Relaxed point defects in Li3Ga5N6 (R3m)

Each is one defect in a periodic cell, named by the atoms that it adds and removes. Nearby atoms may have rearranged, and its site needn't be the most stable one. Unless it was free, the lattice is the bulk crystal's, which may come from another functional.

One Ga vacancy (Ga39Li24N48, charge -2, atomic moments summing to 0.8 μB), loosely relaxed in r2SCAN:
111
Lattice="-6.4899 -3.7469 8.0467 0 7.4939 8.0467 -6.4899 3.7469 -8.0467" pbc="T T T"
Li -6.5 3.764 -6.099
N -4.938 2.846 -5.388
N -8.091 2.886 -5.427
N -6.497 5.554 -5.407
N -6.518 1.925 -2.625
N -8.086 4.686 -2.566
N -4.892 4.685 -2.578
N -3.233 1.909 -2.522
N -6.497 7.499 -2.509
N -9.727 1.87 -2.412
Ga -4.859 2.792 -1.984
Ga -8.136 2.822 -1.904
Ga -6.481 5.682 -1.887
Li -3.239 1.878 -0.014
N -4.922 2.79 -0.046
N -9.714 5.618 -0.029
Li -9.731 1.873 0.095
N -8.07 2.87 0.05
N -6.443 5.595 0.063
N -4.823 8.403 0.053
Li -6.51 7.503 0.43
Ga -6.506 1.896 0.478
Ga -4.872 4.615 0.525
Ga -8.016 4.713 0.571
Li -6.34 -0.086 1.897
Li -3.395 -0.013 1.942
Li -4.72 2.619 1.913
Li -9.751 5.619 1.949
Li -9.742 0.084 1.998
Li -1.717 2.731 1.98
Li -11.292 2.77 1.993
Li -8.184 2.772 1.999
Li -8.223 8.498 2.018
Li -3.418 5.723 2.128
Li -6.163 5.788 2.329
Li -4.85 8.054 2.336
N -4.785 4.477 2.521
N -3.025 7.533 2.519
N -8.015 -0.896 2.623
N -6.476 1.77 2.622
N -11.301 4.724 2.64
N -1.695 4.726 2.632
N -9.789 7.439 2.62
N -8.176 4.729 2.662
N -6.677 7.604 2.819
N -4.917 -0.909 2.875
N -3.241 1.823 2.945
N -9.731 1.873 2.927
Ga -8.04 0.897 3.516
Ga -1.615 0.901 3.543
Li -6.434 3.695 3.511
Ga -9.739 3.795 3.549
Ga -3.277 3.768 3.492
Ga -8.167 6.582 3.486
Ga -6.539 9.407 3.485
Ga -11.403 0.919 3.551
Ga -4.9 0.893 3.607
N -3.234 3.759 5.434
N -1.632 6.55 5.435
N -8.165 6.56 5.424
N -6.502 -1.861 5.531
N -8.088 0.927 5.452
N -4.884 0.942 5.532
N -6.512 3.724 5.531
N -9.748 3.769 5.467
N -11.344 6.538 5.478
N -4.885 6.565 5.81
Ga -6.534 7.524 5.906
Ga -9.736 1.874 6.017
Ga -3.229 1.88 6.026
Ga -4.901 4.633 6
Ga -3.225 7.555 6.003
Ga -4.84 -0.951 6.134
Ga -8.141 -0.93 6.126
Ga -6.506 1.897 6.129
Ga -8.094 4.688 6.063
Ga -1.589 4.67 6.101
Ga -9.754 7.51 6.142
Ga -11.405 4.65 6.152
Ga -4.848 6.547 7.914
N -9.731 1.873 7.992
Li -6.49 3.737 8.035
N -8.124 4.742 8.002
N -4.84 4.662 8.023
N -12.97 7.476 8.016
N -6.55 7.527 7.965
N -3.216 7.484 8.023
N -8.079 -0.898 8.079
N -4.909 -0.915 8.089
N -6.507 1.823 8.08
N -1.691 4.722 8.063
N -9.769 7.427 8.097
Ga -6.496 -1.844 8.522
Ga -4.896 0.926 8.522
Ga -3.272 3.769 8.521
Ga -8.142 6.564 8.524
Ga -1.66 6.569 8.518
Ga -8.128 0.945 8.597
Ga -9.682 3.786 8.568
Ga -11.337 6.459 8.617
Li -6.473 1.99 10.026
Li -7.875 4.657 9.954
Li -4.929 4.825 9.988
N -6.448 3.769 10.986
Ga -8.15 2.824 11.542
Li -6.511 0.01 11.596
Ga -4.834 2.821 11.587
Li -9.663 5.605 11.553
Li -3.285 5.645 11.696
Ga -6.47 5.671 11.653
Ga -6.488 3.73 14.072

One interstitial N atom (Ga40Li24N49, charge +1, atomic moments summing to 1.5 μB), loosely relaxed in r2SCAN:
113
Lattice="-6.4899 -3.7469 8.0467 0 7.4939 8.0467 -6.4899 3.7469 -8.0467" pbc="T T T"
Li -6.461 3.764 -6.101
N -8.037 2.857 -5.396
N -4.916 2.852 -5.389
N -6.48 5.56 -5.395
N -6.496 1.893 -2.587
N -8.096 4.673 -2.581
N -4.876 4.682 -2.563
N -3.208 1.865 -2.479
N -6.48 7.532 -2.49
N -9.719 1.884 -2.447
Ga -4.833 2.753 -2.009
Ga -6.521 5.688 -2
Ga -8.124 2.805 -1.926
Li -3.218 1.882 -0.079
N -4.905 2.782 -0.07
N -6.526 5.604 -0.058
Li -9.725 1.882 0.015
N -8.061 2.84 0.028
Li -6.47 7.517 -0.016
N -3.219 -0.022 0.073
Ga -4.937 4.639 0.144
N -8.121 8.466 0.074
Ga -6.491 1.907 0.488
Ga -8.081 4.667 0.486
Li -4.63 2.627 1.84
Li -1.711 2.73 1.939
Li -6.518 5.88 1.866
Li -4.966 8.403 1.944
Li -6.476 -0.001 1.96
Li -9.731 0.12 1.979
Li -3.242 0.097 2.014
Li -11.251 2.754 1.98
Li -8.206 2.756 1.975
Li -9.726 5.632 1.96
Li -3.351 5.56 1.973
Li -8.037 8.387 2.016
N -5.159 4.484 2.192
N -6.471 1.805 2.644
N -8.157 4.735 2.648
N -8.044 -0.899 2.656
N -4.914 -0.885 2.672
N -11.29 4.726 2.656
N -1.7 4.716 2.658
N -9.715 7.429 2.669
N -3.256 7.415 2.656
N -9.722 1.884 2.959
N -3.216 1.891 2.981
N -6.462 7.514 2.968
N -4.644 4.823 3.326
Ga -8.057 0.915 3.549
Ga -6.494 9.44 3.547
Ga -11.382 0.926 3.552
Ga -4.908 0.933 3.582
Ga -1.56 0.9 3.552
Li -6.578 3.689 3.59
Ga -9.725 3.807 3.55
Ga -8.136 6.527 3.58
Ga -2.976 3.685 3.741
Ga -4.79 6.827 3.737
N -6.469 -1.844 5.478
N -8.066 0.938 5.472
N -4.878 0.94 5.5
N -9.714 3.788 5.473
N -8.116 6.549 5.498
N -11.323 6.562 5.481
N -1.634 6.551 5.492
N -6.472 3.758 5.594
N -3.185 3.753 5.605
N -4.834 6.607 5.602
Ga -9.7 1.895 5.964
Ga -8.108 -0.936 6.098
Ga -4.827 -0.943 6.123
Ga -3.237 1.848 6.069
Ga -6.475 1.922 6.143
Ga -11.361 4.687 6.101
Ga -8.065 4.674 6.14
Ga -4.879 4.678 6.138
Ga -9.721 7.534 6.122
Ga -6.509 7.515 6.069
Ga -1.557 4.701 6.182
Ga -3.199 7.537 6.179
N -9.742 1.87 7.983
N -3.244 1.869 8.037
N -6.494 7.495 8.036
N -8.064 -0.907 8.057
N -4.896 -0.905 8.077
N -6.495 1.836 8.096
N -11.307 4.712 8.059
N -8.149 4.697 8.095
N -4.811 4.716 8.095
N -9.721 7.455 8.077
Li -6.474 3.758 8.169
Ga -6.476 -1.833 8.512
Ga -8.091 0.924 8.515
Ga -9.736 3.772 8.514
Ga -3.227 3.786 8.533
Ga -11.315 6.552 8.509
Ga -4.824 6.554 8.534
Ga -4.897 0.926 8.551
Ga -8.138 6.537 8.551
Ga -1.631 6.555 8.568
Li -6.489 1.968 10.047
Li -8.032 4.635 10.047
Li -4.917 4.652 10.055
N -6.491 3.748 10.992
Li -6.445 0.01 11.601
Ga -8.148 2.79 11.613
Ga -4.819 2.796 11.605
Li -3.238 5.628 11.645
Li -9.702 5.659 11.609
Ga -6.478 5.669 11.604
Ga -6.475 3.757 14.056
N -6.479 3.755 16.05

One interstitial N atom (Ga40Li24N49, charge +3), loosely relaxed in r2SCAN:
113
Lattice="-6.4899 -3.7469 8.0467 0 7.4939 8.0467 -6.4899 3.7469 -8.0467" pbc="T T T"
Li -6.502 3.701 -6.116
N -8.056 2.836 -5.367
N -4.941 2.839 -5.371
N -6.501 5.538 -5.404
N -8.108 4.688 -2.572
N -4.893 4.689 -2.573
N -9.783 1.874 -2.48
N -6.498 1.891 -2.498
N -3.211 1.868 -2.5
N -6.498 7.484 -2.441
Ga -8.22 2.833 -2.004
Ga -4.769 2.831 -2.007
Ga -6.5 5.64 -1.922
Li -9.768 1.861 -0.061
Ga -6.49 1.943 -0.09
Li -6.499 7.493 -0.088
Li -3.228 1.852 -0.019
N -8.115 2.832 -0.006
N -4.871 2.841 -0.023
N -6.5 5.565 0.021
N -3.262 5.623 -0.007
N -1.594 2.809 0.074
Ga -8.082 4.669 0.5
Ga -4.917 4.672 0.502
Li -6.496 0.145 1.944
Li -3.161 0.117 1.898
Li -9.837 0.155 1.881
Li -8.42 2.67 1.867
Li -4.553 2.681 1.851
Li -6.5 5.876 1.902
Li -11.315 2.764 2.014
Li -1.673 2.768 2.023
Li -9.757 5.616 1.955
Li -3.242 5.618 1.954
Li -7.986 8.384 1.96
Li -5.022 8.383 1.956
N -8.185 4.716 2.639
N -4.805 4.711 2.633
N -9.743 7.43 2.641
N -3.251 7.433 2.639
N -8.042 -0.812 2.666
N -4.95 -0.83 2.662
N -11.304 4.716 2.666
N -1.692 4.718 2.667
N -6.184 2.058 2.79
N -9.811 1.839 2.968
N -3.194 1.843 2.964
N -6.498 7.508 2.997
N -7.044 2.371 3.475
Ga -8.186 6.561 3.548
Ga -4.805 6.561 3.542
Ga -11.479 0.904 3.555
Ga -1.529 0.903 3.556
Ga -9.757 3.797 3.579
Ga -3.24 3.799 3.576
Ga -6.497 9.42 3.586
Ga -4.491 0.665 3.75
Li -6.455 4.282 3.671
Ga -8.557 0.632 3.791
N -6.498 -1.855 5.49
N -4.873 0.917 5.55
N -9.737 3.766 5.488
N -3.26 3.765 5.486
N -11.353 6.539 5.466
N -8.151 6.522 5.468
N -4.846 6.517 5.463
N -1.646 6.539 5.468
N -8.148 0.89 5.587
N -6.501 3.721 5.572
Ga -6.497 7.433 5.928
Ga -9.78 1.909 6.089
Ga -3.227 1.905 6.078
Ga -11.389 4.668 6.109
Ga -8.11 4.655 6.144
Ga -4.886 4.655 6.14
Ga -1.609 4.666 6.107
Ga -9.758 7.512 6.088
Ga -3.243 7.513 6.087
Ga -8.115 -1 6.192
Ga -4.885 -0.98 6.178
Ga -6.504 1.888 6.166
N -3.25 1.87 8.035
N -9.758 7.45 8.039
N -3.241 7.444 8.04
N -6.498 7.505 7.987
N -4.916 -0.931 8.111
N -6.502 1.814 8.092
N -11.329 4.69 8.066
N -8.151 4.718 8.09
N -4.849 4.711 8.085
N -1.672 4.687 8.064
Li -6.502 3.741 8.275
Ga -8.102 0.907 8.547
Ga -4.901 0.909 8.549
Ga -3.253 3.781 8.548
Ga -11.348 6.519 8.477
Ga -1.647 6.517 8.469
Ga -8.161 6.564 8.48
Ga -4.839 6.559 8.476
Ga -6.497 -1.868 8.555
Ga -9.746 3.788 8.555
Li -4.952 4.658 10.046
Li -6.502 1.93 10.059
Li -8.054 4.666 10.05
N -6.499 3.786 10.972
Ga -8.149 2.797 11.597
Ga -4.846 2.796 11.595
Li -9.804 5.561 11.591
Li -3.197 5.569 11.608
Ga -6.5 5.691 11.629
Li -6.495 0.005 11.651
Ga -6.498 3.739 14.048
N -6.498 3.734 16.041

One interstitial N atom (Ga40Li24N49, charge -1), loosely relaxed in r2SCAN:
113
Lattice="-6.4899 -3.7469 8.0467 0 7.4939 8.0467 -6.4899 3.7469 -8.0467" pbc="T T T"
Li -6.309 3.614 -6.024
N -8.088 2.837 -5.438
N -6.471 5.522 -5.433
N -5.134 2.79 -4.604
N -8.078 4.689 -2.583
N -6.512 7.508 -2.559
N -9.748 1.923 -2.499
N -6.581 1.851 -2.463
N -4.881 4.761 -2.478
N -3.212 1.884 -2.414
Ga -4.863 2.809 -2.051
Ga -8.157 2.836 -1.909
Ga -6.497 5.711 -1.904
Li -9.75 1.899 -0.229
Li -3.251 1.888 -0.144
N -8.107 2.841 0.046
N -4.922 2.837 -0.03
N -6.511 5.603 0.045
Li -6.483 7.518 0.305
Ga -6.494 1.914 0.435
Ga -4.898 4.67 0.411
Ga -8.096 4.678 0.483
Li -9.68 0.507 1.713
Li -6.468 0.027 1.932
Li -3.236 0.157 1.939
Li -11.218 2.724 1.946
Li -4.751 2.756 1.928
Li -9.754 5.622 1.921
Li -3.265 5.624 1.93
Li -1.731 2.745 1.961
Li -8.182 2.777 1.996
Li -6.478 5.642 1.998
Li -8.104 8.4 1.96
N -10.936 -0.723 2.129
Li -4.867 8.634 2.08
N -7.997 -0.871 2.641
N -4.902 -0.886 2.627
N -6.479 1.82 2.636
N -11.3 4.714 2.621
N -8.185 4.719 2.618
N -4.808 4.726 2.64
N -1.691 4.727 2.625
N -9.748 7.42 2.625
N -3.265 7.438 2.633
N -6.533 7.485 2.87
N -9.716 1.926 3.012
N -3.231 1.883 2.955
Ga -4.9 0.934 3.536
Ga -1.546 0.898 3.527
Ga -3.251 3.805 3.542
Ga -8.149 6.507 3.502
Ga -4.848 6.577 3.515
Ga -8.074 0.91 3.555
Ga -11.391 0.971 3.635
Li -6.472 3.734 3.56
Ga -9.728 3.813 3.554
Ga -6.71 9.303 3.679
N -6.489 -1.836 5.43
N -8.116 6.534 5.416
N -1.651 6.549 5.434
N -11.349 6.554 5.427
N -8.085 0.942 5.484
N -4.895 0.949 5.463
N -9.729 3.799 5.468
N -3.252 3.786 5.468
N -4.862 6.565 5.451
N -6.502 3.766 5.56
Ga -9.719 1.912 6.026
Ga -3.242 1.885 5.977
Ga -9.706 7.535 5.994
Ga -8.113 -0.935 6.12
Ga -4.876 -0.929 6.081
Ga -6.492 1.934 6.117
Ga -11.411 4.65 6.076
Ga -8.095 4.683 6.126
Ga -4.908 4.685 6.098
Ga -1.583 4.678 6.097
Ga -6.506 7.465 6.05
Ga -3.244 7.525 6.088
N -9.667 7.483 7.894
N -4.919 -0.925 8.043
N -9.723 1.888 8.011
N -3.254 1.871 7.977
N -11.341 4.691 8
N -3.239 7.448 8.047
N -6.484 7.48 8.018
N -8.055 -0.915 8.075
N -6.49 1.84 8.07
N -8.17 4.714 8.082
N -4.837 4.713 8.057
N -1.663 4.708 8.051
Li -6.506 3.764 8.205
Ga -11.276 6.565 8.332
Ga -6.487 -1.885 8.548
Ga -8.086 0.921 8.526
Ga -4.904 0.909 8.506
Ga -9.774 3.8 8.532
Ga -3.252 3.778 8.478
Ga -4.826 6.549 8.525
Ga -8.163 6.551 8.543
Ga -1.631 6.556 8.511
Li -6.498 1.951 10.024
Li -4.924 4.643 10.02
Li -8.102 4.688 10.059
N -6.501 3.76 10.937
Li -6.495 -0.017 11.557
Ga -8.17 2.8 11.563
Ga -4.848 2.786 11.559
Ga -6.472 5.686 11.557
Li -3.277 5.673 11.586
Li -9.733 5.79 11.621
Ga -6.51 3.764 14.005
N -6.506 3.749 15.972

One interstitial N atom (Ga40Li24N49, charge -3), loosely relaxed in r2SCAN:
113
Lattice="-6.4899 -3.7469 8.0467 0 7.4939 8.0467 -6.4899 3.7469 -8.0467" pbc="T T T"
Li -6.525 3.74 -6.083
N -8.068 2.819 -5.399
N -4.952 2.84 -5.388
N -6.52 5.543 -5.385
N -6.548 1.945 -2.575
N -8.085 4.623 -2.577
N -4.875 4.634 -2.585
N -3.242 1.805 -2.531
N -6.457 7.46 -2.48
N -9.739 1.871 -2.4
Ga -4.837 2.727 -1.956
Ga -6.49 5.613 -1.957
Ga -8.155 2.81 -1.88
Li -6.475 7.475 -0.092
N -12.954 0.017 0.019
N -6.618 0.068 0.04
Li -3.25 1.807 -0.031
N -4.913 2.78 -0.015
N -9.742 5.583 0.013
N -6.503 5.557 -0.011
N -8.122 8.422 0.032
N -8.086 2.84 0.077
Li -9.751 1.877 0.177
Ga -4.905 4.625 0.471
Ga -8.084 4.674 0.523
Ga -6.497 1.92 0.566
Li -3.402 -0.064 1.916
Li -3.289 5.653 1.945
Li -4.985 8.317 1.945
Li -6.367 -0.079 1.953
Li -9.751 0.066 2.035
Li -4.701 2.734 1.983
Li -11.324 2.781 2.024
Li -8.187 2.774 2.034
Li -1.815 2.762 1.992
Li -9.752 5.637 1.963
Li -6.458 5.759 1.952
Li -8.038 8.384 1.974
N -3.242 7.534 2.436
N -4.887 4.66 2.465
N -1.651 4.694 2.527
N -9.727 7.439 2.642
N -8.045 -0.913 2.665
N -6.483 1.793 2.665
N -11.31 4.739 2.663
N -8.184 4.731 2.658
N -4.924 -0.913 2.884
N -3.266 1.843 2.947
N -9.747 1.874 2.928
N -6.49 7.488 2.991
Ga -11.42 0.911 3.549
Ga -8.046 0.888 3.535
Ga -1.66 0.887 3.532
Li -6.452 3.748 3.504
Ga -9.749 3.8 3.547
Ga -4.876 0.895 3.608
Ga -3.261 3.965 3.63
Ga -8.17 6.545 3.555
Ga -4.836 6.534 3.582
Ga -1.793 6.471 3.629
Ga -6.513 9.413 3.557
N -3.435 5.779 4.484
N -6.482 -1.851 5.537
N -8.086 0.905 5.458
N -4.889 0.912 5.537
N -6.455 3.749 5.517
N -9.711 3.765 5.459
N -11.288 6.555 5.466
N -8.217 6.56 5.468
N -3.156 3.561 5.567
N -1.382 6.55 5.579
N -5.151 6.678 5.913
Ga -3.212 7.366 5.932
Ga -9.727 1.86 5.996
Ga -4.786 4.685 5.965
Ga -8.158 -0.991 6.107
Ga -3.224 1.776 6.07
Ga -6.483 1.914 6.108
Ga -11.367 4.679 6.083
Ga -8.043 4.686 6.088
Ga -1.581 4.654 6.095
Ga -6.715 7.609 6.083
Ga -4.854 -0.949 6.155
Ga -9.761 7.522 6.169
Ga -4.909 6.566 7.925
N -9.744 1.87 7.955
Li -6.456 3.763 8.018
N -11.325 4.718 8.026
N -8.12 4.729 8.024
N -4.806 4.677 8.013
N -3.223 7.411 7.992
N -8.103 -0.928 8.058
N -4.929 -0.91 8.12
N -6.505 1.838 8.058
N -9.756 7.444 8.126
Ga -8.1 0.915 8.542
Ga -9.717 3.804 8.509
Ga -3.245 3.775 8.489
Ga -1.65 6.53 8.468
Ga -6.523 -1.831 8.569
Ga -4.925 0.933 8.564
Ga -11.341 6.526 8.572
Ga -8.163 6.531 8.61
Li -6.55 2.043 10.034
Li -7.975 4.563 10.019
Li -4.916 4.837 9.968
N -6.481 3.772 10.991
Li -9.726 5.571 11.545
Li -6.54 0.02 11.589
Ga -4.848 2.856 11.578
Ga -6.469 5.641 11.657
Li -3.257 5.621 11.679
Ga -6.383 3.772 14.126

One interstitial N atom (Ga40Li24N49, charge +2, atomic moments summing to 0.7 μB), loosely relaxed in r2SCAN:
113
Lattice="-6.4899 -3.7469 8.0467 0 7.4939 8.0467 -6.4899 3.7469 -8.0467" pbc="T T T"
Li -6.455 3.767 -6.102
N -8.035 2.859 -5.396
N -4.914 2.855 -5.378
N -6.476 5.561 -5.385
N -6.496 1.892 -2.584
N -8.098 4.675 -2.578
N -3.198 1.857 -2.483
N -4.876 4.682 -2.534
N -6.483 7.545 -2.491
N -9.718 1.884 -2.449
Ga -4.824 2.728 -2.027
Ga -6.538 5.707 -2.016
Ga -8.125 2.806 -1.928
Li -3.208 1.877 -0.091
N -4.895 2.779 -0.071
N -6.522 5.611 -0.055
N -6.491 0.004 -0.006
Li -9.725 1.882 -0.001
N -8.062 2.84 0.024
Ga -4.944 4.633 -0.002
N -9.73 5.618 -0.006
Li -6.472 7.527 -0.034
N -3.219 -0.023 0.077
N -8.122 8.467 0.077
Ga -6.493 1.911 0.479
Ga -8.081 4.664 0.482
Li -4.602 2.587 1.816
Li -1.705 2.707 1.924
Li -3.31 5.579 1.939
Li -6.535 5.911 1.85
Li -4.984 8.414 1.93
Li -6.473 0.005 1.961
Li -9.738 0.125 1.978
Li -3.233 0.088 2.02
Li -11.249 2.745 1.978
Li -8.235 2.739 1.956
Li -9.722 5.631 1.962
Li -8.036 8.395 2.021
N -5.226 4.431 2.272
N -6.464 1.82 2.638
N -8.149 4.735 2.645
N -8.043 -0.894 2.655
N -4.915 -0.882 2.674
N -11.288 4.726 2.653
N -1.722 4.711 2.669
N -9.714 7.429 2.67
N -3.275 7.393 2.67
N -9.725 1.882 2.972
N -3.207 1.885 2.978
N -6.466 7.524 2.968
N -4.678 4.807 3.285
Ga -9.733 3.806 3.55
Ga -6.498 9.453 3.548
Ga -11.385 0.923 3.567
Ga -8.064 0.911 3.55
Ga -4.901 0.928 3.586
Ga -1.55 0.892 3.554
Li -6.695 3.633 3.631
Ga -8.142 6.535 3.584
Ga -2.91 3.636 3.762
Ga -4.805 6.905 3.762
N -6.468 -1.841 5.475
N -8.059 0.945 5.474
N -4.875 0.941 5.501
N -9.705 3.792 5.474
N -11.324 6.563 5.477
N -8.114 6.553 5.5
N -1.625 6.555 5.498
N -6.453 3.77 5.584
N -3.186 3.755 5.605
N -4.833 6.608 5.606
Ga -9.69 1.902 5.948
Ga -8.102 -0.937 6.094
Ga -4.826 -0.943 6.123
Ga -3.241 1.847 6.08
Ga -6.463 1.924 6.142
Ga -11.359 4.694 6.096
Ga -8.06 4.685 6.139
Ga -9.723 7.534 6.123
Ga -6.513 7.515 6.079
Ga -4.868 4.686 6.16
Ga -1.561 4.714 6.189
Ga -3.189 7.53 6.186
N -9.753 1.862 7.997
N -8.06 -0.915 8.053
N -4.892 -0.902 8.078
N -6.495 1.84 8.096
N -11.313 4.718 8.055
N -8.145 4.695 8.094
N -4.808 4.718 8.103
N -9.717 7.456 8.079
Li -6.471 3.761 8.214
Ga -6.467 -1.835 8.506
Ga -8.084 0.911 8.494
Ga -9.744 3.782 8.489
Ga -3.223 3.785 8.549
Ga -11.314 6.559 8.503
Ga -4.822 6.558 8.549
Ga -4.894 0.925 8.555
Ga -8.137 6.539 8.554
Ga -1.624 6.558 8.569
Li -8.034 4.629 10.048
Li -6.493 1.963 10.051
Li -4.914 4.654 10.061
N -6.497 3.746 10.987
Li -6.43 0.004 11.601
Ga -8.146 2.789 11.63
Ga -4.821 2.796 11.605
Li -3.237 5.628 11.646
Li -9.702 5.676 11.61
Ga -6.478 5.669 11.604
Ga -6.47 3.763 14.062
N -6.474 3.757 16.054

One interstitial N atom (Ga40Li24N49, charge -2, atomic moments summing to 0.8 μB), loosely relaxed in r2SCAN:
113
Lattice="-6.4899 -3.7469 8.0467 0 7.4939 8.0467 -6.4899 3.7469 -8.0467" pbc="T T T"
Li -6.507 3.748 -6.087
N -8.052 2.827 -5.391
N -4.94 2.844 -5.401
N -6.516 5.551 -5.388
N -6.524 1.91 -2.583
N -8.094 4.627 -2.578
N -4.879 4.635 -2.589
N -3.239 1.813 -2.53
N -6.462 7.46 -2.478
N -9.739 1.869 -2.418
Ga -4.831 2.73 -1.96
Ga -6.496 5.615 -1.967
Ga -8.146 2.794 -1.904
Li -6.465 7.471 -0.056
N -12.955 0.019 0.002
N -6.584 0.05 0.022
N -4.91 2.781 -0.021
N -6.51 5.549 -0.023
N -9.742 5.582 -0.003
N -8.119 8.421 0.046
Li -3.247 1.821 0.052
Li -9.75 1.877 0.12
N -8.08 2.823 0.052
Ga -4.906 4.628 0.427
Ga -6.492 1.908 0.54
Ga -8.098 4.654 0.482
Li -6.384 -0.067 1.948
Li -3.242 5.629 1.863
Li -6.529 5.7 1.923
Li -4.969 8.417 1.91
Li -3.359 -0.035 1.952
Li -9.742 0.076 2.011
Li -4.714 2.749 1.973
Li -11.313 2.776 2.013
Li -8.191 2.763 2.011
Li -1.805 2.798 2.024
Li -9.748 5.617 1.961
Li -8.037 8.384 1.991
N -4.87 4.682 2.435
N -3.245 7.51 2.402
N -8.181 4.719 2.647
N -1.702 4.727 2.611
N -8.048 -0.912 2.653
N -6.485 1.797 2.653
N -11.314 4.73 2.66
N -9.72 7.422 2.654
N -4.922 -0.91 2.837
N -9.743 1.872 2.933
N -3.271 1.876 2.961
N -6.49 7.491 2.952
Ga -4.823 6.544 3.311
Ga -11.412 0.911 3.543
Ga -8.046 0.89 3.533
Ga -1.648 0.906 3.535
Li -6.461 3.744 3.505
Ga -9.743 3.793 3.545
Ga -4.888 0.907 3.595
Ga -3.318 3.98 3.647
Ga -8.163 6.532 3.55
Ga -1.808 6.518 3.636
Ga -6.499 9.417 3.551
N -3.641 5.942 4.525
N -6.482 -1.858 5.522
N -8.085 0.898 5.459
N -4.888 0.918 5.527
N -6.466 3.729 5.508
N -9.714 3.761 5.458
N -8.174 6.548 5.461
N -11.293 6.557 5.462
N -3.189 3.627 5.569
N -1.435 6.538 5.569
Ga -3.232 1.809 6.05
Ga -9.727 1.854 5.974
Ga -3.213 7.416 6.008
Ga -8.155 -0.994 6.108
Ga -4.853 -0.948 6.142
Ga -6.489 1.906 6.116
Ga -4.852 4.63 6.079
Ga -1.572 4.648 6.12
Ga -11.373 4.679 6.07
Ga -8.038 4.671 6.086
N -5.067 6.594 6.103
Ga -9.738 7.519 6.14
Ga -6.641 7.564 6.06
N -9.74 1.868 7.938
N -11.319 4.73 8.012
N -8.115 4.726 8.019
N -8.103 -0.923 8.071
N -4.93 -0.911 8.107
N -6.51 1.833 8.074
N -4.812 4.627 8.096
Ga -4.858 6.53 8.089
N -9.737 7.45 8.097
N -3.191 7.428 8.052
Li -6.474 3.746 8.184
Ga -8.101 0.915 8.516
Ga -9.716 3.804 8.462
Ga -3.227 3.756 8.529
Ga -1.63 6.526 8.507
Ga -11.33 6.551 8.527
Ga -6.522 -1.83 8.566
Ga -4.922 0.93 8.557
Ga -8.149 6.535 8.581
Li -8.003 4.585 10.015
Li -4.892 4.793 10.02
Li -6.564 1.998 10.07
N -6.506 3.761 10.989
Li -6.536 0.012 11.611
Ga -4.853 2.835 11.579
Li -9.73 5.582 11.551
Ga -6.479 5.647 11.64
Li -3.248 5.624 11.674
Ga -6.408 3.759 14.106

One interstitial Li atom (Ga40Li25N48, charge +1), loosely relaxed in r2SCAN:
113
Lattice="-6.4899 -3.7469 8.0467 0 7.4939 8.0467 -6.4899 3.7469 -8.0467" pbc="T T T"
Li -6.5 3.738 -6.094
N -8.057 2.843 -5.391
N -4.943 2.833 -5.385
N -6.509 5.543 -5.388
N -6.481 1.891 -2.572
N -8.098 4.685 -2.568
N -4.893 4.672 -2.569
N -9.737 1.875 -2.483
N -3.248 1.868 -2.451
N -6.498 7.495 -2.453
Ga -8.095 2.821 -1.982
Ga -4.837 2.797 -1.926
Ga -6.489 5.656 -1.923
Li -9.74 1.874 -0.618
N -4.934 2.824 0.026
N -6.509 5.555 0.028
N -9.74 0.041 0.06
Li -3.25 1.875 0.073
N -11.326 2.783 0.058
N -8.156 2.783 0.058
Li -6.492 7.491 0.079
Ga -6.514 1.893 0.47
Ga -8.105 4.651 0.469
Ga -4.903 4.661 0.48
Li -9.74 1.869 1.084
Li -3.25 5.616 1.948
Li -6.491 -0.007 1.955
Li -3.251 0.083 1.992
Li -4.796 2.754 1.984
Li -1.706 2.753 1.984
Li -9.74 5.62 1.954
Li -6.499 5.705 1.985
Li -8.044 8.381 1.992
Li -4.953 8.382 1.984
Li -9.741 -0.146 2.121
Li -11.481 2.873 2.119
Li -7.999 2.874 2.122
N -4.811 4.716 2.646
N -1.689 4.716 2.647
N -3.25 7.42 2.643
N -8.047 -0.914 2.662
N -4.934 -0.904 2.657
N -6.481 1.796 2.66
N -11.305 4.729 2.662
N -8.174 4.73 2.664
N -9.74 7.419 2.653
N -3.25 1.874 2.941
N -6.493 7.492 2.939
N -9.74 1.874 2.952
Ga -3.25 3.791 3.549
Ga -8.149 6.538 3.549
Ga -6.497 9.401 3.547
Ga -11.41 0.905 3.558
Ga -8.069 0.905 3.559
Ga -4.902 0.913 3.551
Ga -1.597 0.912 3.55
Ga -9.739 3.802 3.558
Li -6.431 3.78 3.62
Ga -4.832 6.53 3.551
N -6.509 -1.853 5.475
N -8.098 0.93 5.479
N -4.89 0.934 5.48
N -9.735 3.77 5.477
N -3.249 3.78 5.473
N -11.35 6.535 5.478
N -8.13 6.542 5.478
N -4.846 6.545 5.476
N -1.648 6.545 5.477
N -6.489 3.748 5.596
Ga -9.742 1.874 6.006
Ga -3.25 1.893 6.008
Ga -6.482 7.488 6.008
Ga -8.152 -0.946 6.122
Ga -4.892 -0.93 6.066
Ga -6.498 1.909 6.123
Ga -11.389 4.656 6.12
Ga -8.086 4.663 6.12
Ga -4.894 4.673 6.131
Ga -1.603 4.672 6.13
Ga -9.742 7.474 6.068
Ga -3.248 7.52 6.133
N -9.741 1.868 8.001
N -3.25 1.869 8.003
N -6.496 7.489 8.003
N -8.056 -0.923 8.074
N -6.483 1.806 8.074
Li -6.499 3.743 8.117
N -11.315 4.722 8.073
N -8.167 4.721 8.072
N -4.837 4.699 8.083
N -1.665 4.699 8.081
N -3.252 7.448 8.083
Ga -6.476 -1.857 8.515
Ga -8.089 0.914 8.529
Ga -4.884 0.904 8.514
Ga -9.741 3.775 8.528
Ga -3.251 3.779 8.531
Ga -4.842 6.534 8.532
Ga -1.662 6.534 8.53
Ga -11.332 6.559 8.513
Ga -8.148 6.557 8.515
Li -6.492 1.96 10.031
Li -8.036 4.634 10.03
Li -4.95 4.632 10.039
N -6.497 3.744 10.988
Ga -8.158 2.783 11.598
Ga -4.84 2.789 11.596
Li -3.25 5.618 11.607
Ga -6.493 5.654 11.595
Li -6.556 0.033 11.665
Li -9.739 5.545 11.668
Ga -6.501 3.744 14.053
N -6.498 3.739 16.048
